Relaxed structures from a DFT study of Ca on Si's site in SiC (P63mc)

They can include metastable forms and reference structures, such as a clean host or a free molecule. Learned potentials proposed many of the starting structures, and made any amorphous part.

A periodic cell (C200CaSi199, net moment 2 μB), relaxed in r2SCAN:
400
Lattice="15.3893 0 0 -7.6947 13.3275 0 0 0 20.1545" pbc="T T T"
Si 0 0 0
Si 3.078 0 -0.001
Si 6.155 0 0
Si 9.234 0.001 -0.002
Si 12.31 0.001 -0.002
Si -1.541 2.667 0
Si 1.539 2.666 0
Si 4.616 2.666 0
Si 7.696 2.667 0
Si 10.772 2.666 -0.001
Si -3.079 5.331 -0.001
Si -0.001 5.332 -0.002
Si 6.157 5.332 -0.002
Si 9.234 5.331 -0.001
Si -4.617 7.995 0
Si -1.539 7.996 -0.002
Si 7.695 7.996 -0.002
Si -6.156 10.663 0
Si -3.078 10.663 0
C 0 0 1.89
C 3.078 0 1.89
C 6.155 0 1.89
C 9.235 0.001 1.886
C 12.31 0.001 1.886
C -1.541 2.667 1.889
C 1.539 2.666 1.89
C 4.616 2.666 1.89
C 7.696 2.667 1.889
C 10.772 2.666 1.889
C -3.078 5.331 1.889
C -0.001 5.332 1.886
C 3.078 5.334 1.884
C 6.156 5.332 1.886
C 9.234 5.331 1.889
C -4.617 7.995 1.889
C -1.539 7.996 1.886
C 1.539 7.997 1.886
C 4.616 7.997 1.886
C 7.694 7.996 1.886
C -6.157 10.663 1.89
C -3.078 10.663 1.89
C 0.002 10.661 1.884
C 3.078 10.662 1.886
C 6.153 10.661 1.884
Si -0.002 1.778 2.515
Si 3.078 1.774 2.52
Si 6.157 1.778 2.515
Si 9.234 1.777 2.518
Si 12.311 1.777 2.518
Si -1.539 4.443 2.518
Si 1.539 4.447 2.512
Si 4.616 4.447 2.512
Si 7.695 4.443 2.518
Si 10.772 4.443 2.519
Si -3.078 7.108 2.518
Si 0 7.109 2.515
Si 3.078 7.109 2.516
Si 6.155 7.109 2.515
Si 9.233 7.108 2.518
Si -4.617 9.772 2.515
Si -1.536 9.772 2.512
Si 1.54 9.773 2.516
Si 4.616 9.773 2.516
Si 7.691 9.772 2.512
Si -6.153 12.441 2.52
Si -3.081 12.441 2.52
Si 0.003 12.437 2.512
Si 3.078 12.439 2.515
Si 6.152 12.437 2.512
C -0.002 1.778 4.409
C 3.078 1.774 4.422
C 6.157 1.778 4.409
C 9.234 1.777 4.414
C 12.311 1.777 4.414
C -1.539 4.443 4.414
C 7.694 4.443 4.414
C 10.772 4.443 4.415
C 1.539 4.451 4.404
C 4.616 4.451 4.404
C -3.078 7.108 4.414
C 0.001 7.109 4.41
C 3.078 7.111 4.411
C 6.154 7.109 4.41
C 9.233 7.108 4.414
C -4.617 9.772 4.409
C -1.532 9.771 4.404
C 1.54 9.773 4.411
C 4.615 9.773 4.411
C 7.688 9.771 4.404
C -6.153 12.441 4.422
C -3.081 12.441 4.422
C 0.006 12.435 4.404
C 3.078 12.438 4.41
C 6.149 12.435 4.404
Si -1.54 2.666 5.036
Si 1.536 2.677 5.02
Si 4.619 2.677 5.02
Si 7.695 2.666 5.036
Si 10.772 2.666 5.037
Si -3.078 5.332 5.037
Si 0 5.335 5.033
Si 3.078 5.336 5.032
Si 6.155 5.335 5.033
Si 9.233 5.332 5.037
Si -4.617 7.996 5.036
Si -1.536 7.996 5.033
Si 1.539 7.997 5.035
Si 4.616 7.997 5.035
Si 7.691 7.996 5.033
Si -3.069 10.655 5.02
Si 0.003 10.66 5.032
Si 3.078 10.662 5.035
Si 6.152 10.66 5.032
Si 9.224 10.655 5.02
Si -1.528 13.324 5.02
Si 1.541 13.326 5.033
Si 4.614 13.326 5.033
Si 7.683 13.324 5.02
Si 3.078 0 5.06
C -1.54 2.666 6.928
C 1.535 2.692 6.897
C 4.62 2.692 6.897
C 7.695 2.666 6.928
C 10.772 2.665 6.927
C -3.078 5.332 6.927
C -0.001 5.338 6.921
C 3.078 5.336 6.923
C 6.156 5.338 6.921
C 9.233 5.332 6.927
C -4.617 7.996 6.928
C -1.534 7.993 6.921
C 1.54 7.998 6.925
C 4.615 7.998 6.925
C 7.689 7.993 6.921
C -3.057 10.646 6.897
C 9.212 10.646 6.897
C 0.004 10.66 6.923
C 3.078 10.661 6.925
C 6.151 10.66 6.923
C -1.515 13.318 6.897
C 1.544 13.325 6.921
C 4.611 13.325 6.921
C 7.67 13.318 6.897
C 3.078 0 7.015
Si 1.468 0.929 7.516
Si 4.687 0.929 7.516
Si 3.078 3.559 7.546
Si -4.617 11.47 7.516
Si -1.535 11.549 7.546
Si 7.69 11.549 7.546
Si 7.708 0.888 7.554
Si 10.772 0.887 7.555
Si 13.836 0.888 7.554
Si -0.006 3.567 7.554
Si 6.161 3.567 7.554
Si 9.235 3.555 7.558
Si 12.31 3.555 7.558
Si -1.538 6.221 7.555
Si 1.538 6.223 7.556
Si 4.617 6.223 7.556
Si 7.693 6.221 7.555
Si 10.772 6.218 7.558
Si -3.07 8.874 7.554
Si 0.002 8.884 7.556
Si 3.078 8.885 7.556
Si 6.153 8.884 7.556
Si 9.225 8.874 7.554
Si 1.541 11.55 7.556
Si 4.614 11.55 7.556
C 1.195 1.087 9.332
C 4.96 1.087 9.332
C -4.617 11.155 9.332
C 3.078 3.553 9.448
C -1.54 11.551 9.448
C 7.695 11.551 9.448
C 7.749 0.891 9.45
C 10.772 0.891 9.451
C 13.795 0.891 9.45
C -0.03 3.601 9.45
C 6.185 3.601 9.45
C 9.239 3.558 9.453
C 12.306 3.558 9.453
C -1.541 6.219 9.451
C 1.539 6.225 9.453
C 4.616 6.225 9.453
C 7.696 6.219 9.451
C 10.772 6.214 9.453
C -3.053 8.837 9.451
C 9.208 8.837 9.451
C 0.004 8.884 9.453
C 3.078 8.885 9.453
C 6.151 8.884 9.453
C 1.542 11.548 9.453
C 4.613 11.548 9.453
Ca 3.078 0 9.881
Si 6.224 0 10.091
Si 15.32 0 10.091
Si 1.504 2.725 10.091
Si 4.651 2.725 10.091
Si 7.705 2.672 10.077
Si 10.772 2.667 10.078
Si 13.839 2.672 10.077
Si -3.079 5.331 10.078
Si 3.078 5.338 10.079
Si 9.234 5.331 10.078
Si -0.006 5.355 10.084
Si 6.161 5.355 10.084
Si -1.522 7.98 10.084
Si 1.542 7.999 10.079
Si 4.613 7.999 10.079
Si 7.677 7.98 10.084
Si 10.772 7.985 10.077
Si -3.044 10.603 10.091
Si 9.199 10.603 10.091
Si 0.006 10.659 10.079
Si 3.078 10.658 10.079
Si 6.149 10.659 10.079
Si 1.562 13.321 10.084
Si 4.594 13.321 10.084
C 6.159 -0.001 11.973
C 15.386 -0.001 11.973
C -1.54 2.666 11.966
C 1.538 2.669 11.973
C 4.617 2.669 11.973
C 7.695 2.666 11.966
C 10.772 2.665 11.967
C -3.078 5.332 11.967
C 0.001 5.336 11.971
C 3.078 5.332 11.968
C 6.155 5.336 11.971
C 9.233 5.332 11.967
C -4.617 7.996 11.966
C -1.535 7.995 11.971
C 1.539 7.997 11.968
C 4.616 7.997 11.968
C 7.69 7.995 11.971
C -3.075 10.66 11.973
C 0 10.662 11.968
C 3.078 10.661 11.968
C 6.155 10.662 11.968
C 9.231 10.66 11.973
C 1.542 13.325 11.971
C 4.613 13.325 11.971
C 3.078 0 12.173
Si 0 1.777 12.601
Si 3.078 1.758 12.626
Si 6.155 1.777 12.601
Si 9.234 1.777 12.598
Si 12.311 1.777 12.598
Si -1.539 4.444 12.598
Si 1.539 4.444 12.605
Si 4.616 4.444 12.605
Si 7.694 4.444 12.598
Si 10.772 4.443 12.597
Si -3.077 7.109 12.598
Si 0.002 7.11 12.605
Si 3.078 7.109 12.6
Si 6.153 7.11 12.605
Si 9.233 7.109 12.598
Si -4.617 9.775 12.601
Si -1.538 9.774 12.605
Si 1.539 9.774 12.6
Si 4.616 9.774 12.6
Si 7.694 9.774 12.605
Si -6.14 12.449 12.626
Si -3.095 12.449 12.626
Si 0 12.439 12.605
Si 3.078 12.437 12.605
Si 6.155 12.439 12.605
C 0.002 1.776 14.498
C 3.078 1.803 14.525
C 6.153 1.776 14.498
C 9.233 1.777 14.494
C 12.311 1.777 14.494
C -1.539 4.443 14.494
C 1.537 4.447 14.498
C 4.618 4.447 14.498
C 7.694 4.443 14.494
C 10.772 4.443 14.492
C -3.078 7.109 14.494
C 0 7.109 14.498
C 3.078 7.109 14.495
C 6.155 7.109 14.498
C 9.233 7.109 14.494
C -4.617 9.776 14.498
C -1.536 9.771 14.498
C 1.539 9.774 14.495
C 4.616 9.774 14.495
C 7.691 9.771 14.498
C -6.178 12.426 14.525
C -3.056 12.426 14.525
C 0.004 12.439 14.498
C 3.078 12.439 14.498
C 6.151 12.439 14.498
Si 3.078 0 15.102
Si 9.234 0 15.119
Si 12.31 0 15.119
Si -1.537 2.665 15.118
Si 1.54 2.671 15.128
Si 4.615 2.671 15.128
Si 7.692 2.665 15.118
Si 10.772 2.666 15.116
Si -3.078 5.331 15.116
Si -0.001 5.332 15.119
Si 3.078 5.332 15.119
Si 6.156 5.332 15.119
Si 9.233 5.331 15.116
Si -4.617 7.999 15.118
Si -1.539 7.996 15.119
Si 1.539 7.997 15.118
Si 4.616 7.997 15.118
Si 7.694 7.996 15.119
Si -3.073 10.661 15.128
Si 0 10.662 15.119
Si 3.078 10.662 15.118
Si 6.155 10.662 15.119
Si 9.228 10.661 15.128
Si -1.536 13.324 15.128
Si 7.691 13.324 15.128
C 3.078 0 17.005
C 6.16 0.003 17.016
C 9.234 0.001 17.008
C 12.311 0.001 17.008
C 15.385 0.003 17.016
C -1.54 2.666 17.008
C 1.535 2.668 17.016
C 4.621 2.668 17.016
C 7.695 2.666 17.008
C 10.772 2.666 17.005
C -3.079 5.331 17.005
C -0.001 5.331 17.008
C 3.078 5.331 17.008
C 6.157 5.331 17.008
C 9.234 5.331 17.005
C -4.617 7.996 17.008
C -1.54 7.996 17.008
C 1.539 7.997 17.006
C 4.616 7.997 17.006
C 7.695 7.996 17.008
C -3.078 10.658 17.016
C 0 10.662 17.008
C 3.078 10.662 17.006
C 6.155 10.662 17.008
C 9.233 10.658 17.016
Si 1.54 0.888 17.637
Si 4.615 0.888 17.637
Si 7.695 0.89 17.64
Si 10.772 0.89 17.636
Si 13.849 0.89 17.64
Si -0.002 3.554 17.64
Si 3.078 3.554 17.639
Si 6.157 3.554 17.64
Si 9.234 3.555 17.635
Si 12.311 3.555 17.635
Si -1.54 6.22 17.636
Si 1.538 6.22 17.636
Si 4.617 6.22 17.636
Si 7.695 6.22 17.636
Si 10.772 6.219 17.635
Si -3.079 8.884 17.64
Si -0.001 8.885 17.636
Si 3.078 8.885 17.636
Si 6.156 8.885 17.636
Si 9.234 8.884 17.64
Si -4.617 11.552 17.637
Si -1.54 11.551 17.639
Si 1.539 11.552 17.636
Si 4.616 11.552 17.636
Si 7.695 11.551 17.639
C 1.539 0.889 19.534
C 4.616 0.889 19.534
C 7.695 0.89 19.535
C 10.772 0.89 19.531
C 13.849 0.89 19.535
C -0.002 3.555 19.535
C 3.078 3.555 19.534
C 6.157 3.555 19.535
C 9.234 3.555 19.531
C 12.311 3.555 19.531
C -1.54 6.219 19.531
C 1.538 6.22 19.53
C 4.617 6.22 19.53
C 7.695 6.219 19.531
C 10.772 6.219 19.531
C -3.079 8.884 19.535
C -0.001 8.885 19.53
C 3.078 8.885 19.531
C 6.156 8.885 19.53
C 9.234 8.884 19.535
C -4.617 11.551 19.534
C -1.539 11.551 19.534
C 1.539 11.551 19.53
C 4.616 11.551 19.53
C 7.694 11.551 19.534
Si 3.078 5.332 20.151
Si 1.539 7.997 20.152
Si 4.617 7.997 20.152
Si 0.001 10.662 20.151
Si 3.078 10.663 20.152
Si 6.155 10.662 20.151

A periodic cell (C200CaSi199, charge -1, net moment 1 μB), relaxed in r2SCAN:
400
Lattice="15.3893 0 0 -7.6947 13.3275 0 0 0 20.1545" pbc="T T T"
Si 0 0.001 0.001
Si 3.078 0 0
Si 6.155 0.001 0.001
Si 9.234 0.001 -0.001
Si 12.31 0.001 -0.001
Si -1.54 2.666 0.002
Si 1.539 2.665 0.001
Si 4.616 2.665 0.001
Si 7.695 2.666 0.002
Si 10.772 2.666 0
Si -3.078 5.331 0
Si -0.001 5.331 -0.001
Si 6.156 5.331 -0.001
Si 9.234 5.331 0
Si -4.617 7.995 0
Si -1.539 7.995 -0.002
Si 7.694 7.995 -0.002
Si -6.156 10.663 0
Si -3.078 10.663 0
C 0 -0.001 1.89
C 3.078 -0.001 1.889
C 6.155 -0.001 1.89
C 9.235 0 1.887
C 12.31 0 1.887
C -1.54 2.666 1.889
C 1.54 2.665 1.891
C 4.616 2.665 1.891
C 7.695 2.666 1.889
C 10.772 2.665 1.889
C -3.078 5.33 1.889
C -0.001 5.331 1.886
C 3.078 5.333 1.884
C 6.156 5.331 1.886
C 9.233 5.33 1.889
C -1.538 7.994 1.886
C 1.539 7.996 1.886
C 4.616 7.996 1.886
C 7.694 7.994 1.886
C 10.772 7.994 1.888
C -6.157 10.662 1.889
C -3.077 10.662 1.889
C 0.002 10.661 1.883
C 3.078 10.662 1.886
C 6.153 10.661 1.883
Si -0.001 1.777 2.52
Si 3.078 1.773 2.525
Si 6.156 1.777 2.52
Si 9.233 1.777 2.521
Si 12.311 1.777 2.521
Si -1.539 4.442 2.52
Si 1.539 4.445 2.515
Si 4.616 4.445 2.515
Si 7.694 4.442 2.52
Si 10.772 4.442 2.521
Si -3.078 7.107 2.519
Si 0.001 7.107 2.517
Si 3.078 7.108 2.517
Si 6.154 7.107 2.517
Si 9.233 7.107 2.519
Si -4.617 9.771 2.515
Si -1.535 9.772 2.512
Si 1.54 9.773 2.517
Si 4.616 9.773 2.517
Si 7.691 9.772 2.512
Si -6.154 12.441 2.522
Si -3.081 12.441 2.522
Si 0.002 12.437 2.515
Si 3.078 12.439 2.518
Si 6.153 12.437 2.515
C -0.001 1.777 4.411
C 3.078 1.772 4.422
C 6.156 1.777 4.411
C 9.233 1.776 4.415
C 12.311 1.776 4.415
C -1.538 4.442 4.415
C 1.539 4.448 4.404
C 4.616 4.448 4.404
C 7.694 4.442 4.415
C 10.772 4.442 4.416
C -3.077 7.107 4.414
C 0.002 7.107 4.41
C 3.078 7.109 4.411
C 6.153 7.107 4.41
C 9.232 7.107 4.414
C -4.617 9.77 4.406
C -1.531 9.768 4.401
C 1.541 9.772 4.411
C 4.614 9.772 4.411
C 7.686 9.768 4.401
C -6.154 12.439 4.418
C -3.08 12.439 4.418
C 0.005 12.435 4.404
C 3.078 12.438 4.411
C 6.15 12.435 4.404
Si -1.537 2.664 5.042
Si 1.539 2.673 5.031
Si 4.617 2.673 5.031
Si 7.692 2.664 5.042
Si 10.772 2.664 5.041
Si -3.077 5.33 5.039
Si 0.002 5.331 5.037
Si 3.078 5.333 5.036
Si 6.153 5.331 5.037
Si 9.232 5.33 5.039
Si -4.617 7.995 5.036
Si -1.535 7.994 5.033
Si 1.54 7.996 5.037
Si 4.615 7.996 5.037
Si 7.69 7.994 5.033
Si -3.068 10.655 5.017
Si 0.003 10.661 5.034
Si 3.078 10.662 5.037
Si 6.152 10.661 5.034
Si 9.223 10.655 5.017
Si -1.531 13.323 5.029
Si 1.54 13.326 5.037
Si 4.615 13.326 5.037
Si 7.686 13.323 5.029
Si -4.617 13.326 5.071
C -1.538 2.664 6.931
C 1.538 2.686 6.899
C 4.617 2.686 6.899
C 7.693 2.664 6.931
C 10.772 2.665 6.928
C -3.077 5.33 6.928
C 0 5.335 6.923
C 3.078 5.336 6.924
C 6.155 5.335 6.923
C 9.232 5.33 6.928
C -1.533 7.991 6.92
C 1.54 7.997 6.925
C 4.615 7.997 6.925
C 7.688 7.991 6.92
C 10.772 7.993 6.926
C -3.056 10.641 6.891
C 9.211 10.641 6.891
C 0.004 10.659 6.923
C 3.078 10.661 6.925
C 6.152 10.659 6.923
C -1.519 13.317 6.9
C 1.543 13.326 6.923
C 4.612 13.326 6.923
C 7.674 13.317 6.9
C -4.617 13.322 6.997
Si -3.069 8.873 7.55
Si 9.224 8.873 7.55
Si -4.617 11.48 7.49
Si -1.537 11.553 7.545
Si 7.692 11.553 7.545
Si 1.476 0.925 7.559
Si 4.68 0.925 7.559
Si 7.701 0.885 7.564
Si 10.772 0.886 7.559
Si 13.844 0.885 7.564
Si 0.002 3.56 7.565
Si 3.078 3.553 7.552
Si 6.153 3.56 7.565
Si 9.232 3.552 7.561
Si 12.312 3.552 7.561
Si -1.535 6.218 7.557
Si 1.539 6.22 7.558
Si 4.616 6.22 7.558
Si 7.691 6.218 7.557
Si 10.772 6.215 7.558
Si 0.003 8.884 7.556
Si 3.078 8.885 7.557
Si 6.153 8.884 7.556
Si 1.54 11.551 7.557
Si 4.615 11.551 7.557
C 1.255 1.06 9.343
C 4.901 1.06 9.343
C -4.617 11.098 9.306
C 3.078 3.557 9.447
C -3.053 8.834 9.448
C 9.208 8.834 9.448
C -1.541 11.557 9.446
C 7.696 11.557 9.446
C 7.755 0.886 9.457
C 10.772 0.89 9.453
C 13.79 0.886 9.457
C -0.027 3.61 9.458
C 6.182 3.61 9.458
C 9.238 3.558 9.454
C 12.307 3.558 9.454
C -1.542 6.224 9.452
C 1.539 6.228 9.454
C 4.616 6.228 9.454
C 7.697 6.224 9.452
C 10.772 6.213 9.453
C 0.004 8.887 9.453
C 3.078 8.887 9.453
C 6.151 8.887 9.453
C 1.543 11.55 9.453
C 4.612 11.55 9.453
Ca -4.617 13.239 9.941
Si 6.196 0.036 10.066
Si 9.254 0.001 10.081
Si 12.29 0.001 10.081
Si 15.348 0.036 10.066
Si -1.542 2.67 10.073
Si 1.504 2.69 10.065
Si 4.652 2.69 10.065
Si 7.697 2.67 10.073
Si 10.772 2.666 10.076
Si -3.077 5.33 10.076
Si 3.078 5.329 10.074
Si 9.232 5.33 10.076
Si -0.007 5.351 10.081
Si 6.163 5.351 10.081
Si -1.521 7.98 10.082
Si 1.542 7.999 10.077
Si 4.613 7.999 10.077
Si 7.676 7.98 10.081
Si 10.772 7.982 10.076
Si -3.027 10.596 10.089
Si 9.183 10.596 10.089
Si 0.003 10.667 10.076
Si 3.078 10.661 10.077
Si 6.152 10.667 10.076
C -0.002 0.002 11.968
C 6.157 0.002 11.968
C 9.238 -0.001 11.972
C 12.306 -0.001 11.972
C -1.54 2.667 11.967
C 1.538 2.67 11.967
C 4.617 2.67 11.967
C 7.695 2.667 11.967
C 10.772 2.666 11.967
C -3.077 5.333 11.966
C 0 5.339 11.971
C 3.078 5.334 11.967
C 6.155 5.339 11.971
C 9.233 5.333 11.966
C -4.617 7.997 11.965
C -1.535 7.998 11.971
C 1.539 7.999 11.968
C 4.616 7.999 11.968
C 7.69 7.998 11.971
C -3.076 10.663 11.971
C 0 10.665 11.967
C 3.078 10.663 11.968
C 6.155 10.665 11.967
C 9.231 10.663 11.971
C 3.078 0 12.222
Si 0.006 1.778 12.595
Si 3.078 1.766 12.622
Si 6.149 1.778 12.595
Si 9.232 1.778 12.595
Si 12.313 1.778 12.595
Si -1.537 4.443 12.595
Si 1.539 4.439 12.596
Si 4.616 4.439 12.596
Si 7.692 4.443 12.595
Si 10.772 4.443 12.595
Si -3.077 7.109 12.596
Si 0.002 7.109 12.602
Si 3.078 7.107 12.596
Si 6.153 7.109 12.602
Si 9.232 7.109 12.596
Si -4.617 9.778 12.598
Si -1.537 9.776 12.602
Si 1.539 9.776 12.597
Si 4.617 9.776 12.597
Si 7.693 9.776 12.602
Si -0.004 12.446 12.597
Si 3.078 12.44 12.603
Si 6.159 12.446 12.597
Si -6.146 12.455 12.633
Si -3.088 12.455 12.633
C 0.002 1.777 14.499
C 3.078 1.809 14.528
C 6.153 1.777 14.499
C 9.233 1.779 14.494
C 12.311 1.779 14.494
C -1.539 4.444 14.494
C 1.537 4.449 14.496
C 4.618 4.449 14.496
C 7.694 4.444 14.494
C 10.772 4.444 14.492
C -3.078 7.11 14.493
C 0 7.11 14.497
C 3.078 7.11 14.494
C 6.155 7.11 14.497
C 9.233 7.11 14.493
C -4.617 9.778 14.498
C -1.536 9.771 14.497
C 1.539 9.775 14.494
C 4.616 9.775 14.494
C 7.691 9.771 14.497
C -6.184 12.425 14.532
C -3.05 12.425 14.532
C 0.005 12.44 14.496
C 3.078 12.439 14.498
C 6.151 12.44 14.496
Si 3.078 0.003 15.092
Si 9.234 0.001 15.116
Si 12.311 0.001 15.116
Si -1.536 2.665 15.115
Si 1.54 2.673 15.127
Si 4.615 2.673 15.127
Si 7.691 2.665 15.115
Si 10.772 2.666 15.114
Si -3.078 5.332 15.114
Si 0.001 5.332 15.116
Si 3.078 5.332 15.115
Si 6.155 5.332 15.116
Si 9.233 5.332 15.114
Si -4.617 8 15.116
Si -1.538 7.997 15.117
Si 1.539 7.998 15.116
Si 4.616 7.998 15.116
Si 7.693 7.997 15.117
Si -3.072 10.662 15.129
Si 0.001 10.665 15.116
Si 3.078 10.663 15.116
Si 6.155 10.665 15.116
Si 9.227 10.662 15.129
Si -1.533 13.326 15.129
Si 7.689 13.326 15.129
C 3.078 0.001 17.003
C 6.161 0.004 17.017
C 9.234 0.002 17.007
C 12.311 0.002 17.007
C 15.384 0.004 17.017
C -1.54 2.667 17.008
C 1.534 2.669 17.017
C 4.621 2.669 17.017
C 7.696 2.667 17.008
C 10.772 2.667 17.005
C -3.079 5.332 17.005
C -0.001 5.332 17.007
C 3.078 5.332 17.007
C 6.157 5.332 17.007
C 9.234 5.332 17.005
C -4.617 7.996 17.007
C -1.54 7.996 17.007
C 1.539 7.997 17.006
C 4.616 7.997 17.006
C 7.695 7.996 17.007
C -3.078 10.657 17.017
C 0 10.663 17.007
C 3.078 10.663 17.006
C 6.155 10.663 17.007
C 9.233 10.657 17.017
Si 1.541 0.889 17.636
Si 4.615 0.889 17.636
Si 7.695 0.891 17.64
Si 10.772 0.89 17.635
Si 13.849 0.891 17.64
Si -0.002 3.555 17.64
Si 3.078 3.554 17.638
Si 6.157 3.555 17.64
Si 9.233 3.555 17.635
Si 12.311 3.555 17.635
Si -1.539 6.219 17.635
Si 1.538 6.22 17.634
Si 4.617 6.22 17.634
Si 7.695 6.219 17.635
Si 10.772 6.219 17.634
Si -3.079 8.884 17.64
Si -0.001 8.886 17.634
Si 3.078 8.886 17.635
Si 6.156 8.886 17.634
Si 9.234 8.884 17.64
Si -4.617 11.554 17.636
Si -1.54 11.552 17.638
Si 1.539 11.552 17.635
Si 4.616 11.552 17.635
Si 7.695 11.552 17.638
C 1.539 0.889 19.534
C 4.616 0.889 19.534
C 7.696 0.89 19.535
C 10.772 0.89 19.531
C 13.849 0.89 19.535
C -0.002 3.555 19.535
C 3.078 3.555 19.534
C 6.157 3.555 19.535
C 9.234 3.555 19.531
C 12.311 3.555 19.531
C -1.54 6.219 19.53
C 1.538 6.22 19.53
C 4.617 6.22 19.53
C 7.695 6.219 19.53
C 10.772 6.219 19.531
C -3.079 8.883 19.535
C -0.001 8.885 19.53
C 3.078 8.885 19.53
C 6.156 8.885 19.53
C 9.234 8.883 19.535
C -4.617 11.551 19.533
C -1.539 11.551 19.533
C 1.539 11.552 19.53
C 4.616 11.552 19.53
C 7.694 11.551 19.533
Si 3.078 5.332 20.152
Si 1.539 7.996 20.152
Si 4.617 7.996 20.152
Si 0.001 10.662 20.151
Si 3.078 10.663 20.152
Si 6.155 10.662 20.151
